Relaxed surfaces of Ti2Ge (I4/mcm)

Miller indices refer to the conventional cell with roughly a = 6.2 Å, c = 5.0 Å. A slab's termination, or an adsorbate's site, needn't be the most stable one. Unless it was free, the lattice is the bulk crystal's, which may come from another functional.

A (001) slab with H added as an adsorbate (8 Ge, 1 H and 16 Ti atoms), relaxed in RPBE with the first 13 atoms held:
25
Lattice="6.2608 0 0 0 6.2608 0 0 0 24.976" pbc="T T F"
Ge 0 0 6.1
Ti 2.13 0.945 7.547
Ti 5.315 2.13 7.547
Ti 0.945 4.131 7.547
Ti 4.131 5.315 7.547
Ge 3.13 3.13 8.476
Ge 0 0 8.693
Ti 4.088 0.974 9.883
Ti 0.974 2.172 9.883
Ti 5.287 4.088 9.883
Ti 2.172 5.287 9.883
Ge 3.13 3.13 11.191
Ge 0 0 11.285
Ti 2.158 0.951 12.579
Ti 5.315 2.173 12.596
Ti 0.954 4.094 12.592
Ti 4.095 5.303 12.562
Ge 3.12 3.112 13.775
Ge 0.041 6.232 13.996
Ti 4.112 0.989 14.922
Ti 0.951 2.209 14.89
Ti 5.101 4.181 15.01
Ti 2.279 5.25 14.964
H 3.93 5.609 15.905
Ge 3.037 2.96 16.368

A (001) slab with H added as an adsorbate (8 Ge, 1 H and 16 Ti atoms), relaxed in RPBE with the first 13 atoms held:
25
Lattice="6.2608 0 0 0 6.2608 0 0 0 24.976" pbc="T T F"
Ge 0 0 6.1
Ti 2.13 0.945 7.547
Ti 5.315 2.13 7.547
Ti 0.945 4.131 7.547
Ti 4.131 5.315 7.547
Ge 3.13 3.13 8.476
Ge 0 0 8.693
Ti 4.088 0.974 9.883
Ti 0.974 2.172 9.883
Ti 5.287 4.088 9.883
Ti 2.172 5.287 9.883
Ge 3.13 3.13 11.191
Ge 0 0 11.285
Ti 2.167 0.943 12.59
Ti 5.307 2.156 12.583
Ti 0.953 4.105 12.583
Ti 4.094 5.318 12.59
Ge 3.13 3.13 13.77
Ge 0 0 14.02
Ti 4.079 1.024 14.93
Ti 0.998 2.221 14.946
Ti 5.263 4.04 14.946
Ti 2.182 5.237 14.93
H 0 3.13 16.199
Ge 3.13 3.13 16.348

A (001) slab with N added as an adsorbate (8 Ge, 1 N and 16 Ti atoms), relaxed in RPBE with the first 13 atoms held:
25
Lattice="6.2608 0 0 0 6.2608 0 0 0 24.976" pbc="T T F"
Ge 0 0 6.1
Ti 2.13 0.945 7.547
Ti 5.315 2.13 7.547
Ti 0.945 4.131 7.547
Ti 4.131 5.315 7.547
Ge 3.13 3.13 8.476
Ge 0 0 8.693
Ti 4.088 0.974 9.883
Ti 0.974 2.172 9.883
Ti 5.287 4.088 9.883
Ti 2.172 5.287 9.883
Ge 3.13 3.13 11.191
Ge 0 0 11.285
Ti 2.17 0.966 12.534
Ti 5.314 2.192 12.471
Ti 4.085 5.306 12.522
Ti 0.972 4.113 12.612
Ge 3.15 3.126 13.807
Ge 6.237 6.257 13.959
Ti 2.248 5.358 14.84
Ti 5.223 4.098 15.044
Ti 1.023 2.108 15.065
Ti 4.301 1.248 15.201
N 5.618 2.437 15.917
Ge 2.851 3.403 16.433

A (001) slab with N added as an adsorbate (8 Ge, 1 N and 16 Ti atoms), relaxed in RPBE with the first 13 atoms held:
25
Lattice="6.2608 0 0 0 6.2608 0 0 0 24.976" pbc="T T F"
Ge 0 0 6.1
Ti 2.13 0.945 7.547
Ti 5.315 2.13 7.547
Ti 0.945 4.131 7.547
Ti 4.131 5.315 7.547
Ge 3.13 3.13 8.476
Ge 0 0 8.693
Ti 4.088 0.974 9.883
Ti 0.974 2.172 9.883
Ti 5.287 4.088 9.883
Ti 2.172 5.287 9.883
Ge 3.13 3.13 11.191
Ge 0 0 11.285
Ti 2.194 0.986 12.628
Ti 5.275 2.194 12.629
Ti 0.985 4.066 12.628
Ti 4.066 5.275 12.628
Ge -0.001 0 13.718
Ge 3.13 3.13 13.973
Ti 4.326 0.945 15.159
Ti 0.945 1.935 15.158
Ti 5.314 4.325 15.159
Ti 1.933 5.315 15.16
N 6.259 6.26 15.724
Ge 3.129 3.129 16.489

A (001) slab (8 Ge and 16 Ti atoms), relaxed in RPBE with the first 13 atoms held:
24
Lattice="6.2608 0 0 0 6.2608 0 0 0 24.976" pbc="T T F"
Ge 0 0 6.1
Ti 2.13 0.945 7.547
Ti 5.315 2.13 7.547
Ti 0.945 4.131 7.547
Ti 4.131 5.315 7.547
Ge 3.13 3.13 8.476
Ge 0 0 8.693
Ti 4.088 0.974 9.883
Ti 0.974 2.172 9.883
Ti 5.287 4.088 9.883
Ti 2.172 5.287 9.883
Ge 3.13 3.13 11.191
Ge 0 0 11.285
Ti 2.157 0.959 12.599
Ti 5.302 2.159 12.592
Ti 0.957 4.104 12.591
Ti 4.104 5.303 12.597
Ge 3.131 3.133 13.782
Ge 6.26 0.002 13.995
Ti 4.076 1.003 14.93
Ti 1.003 2.184 14.926
Ti 5.263 4.075 14.926
Ti 2.176 5.256 14.933
Ge 3.132 3.128 16.371
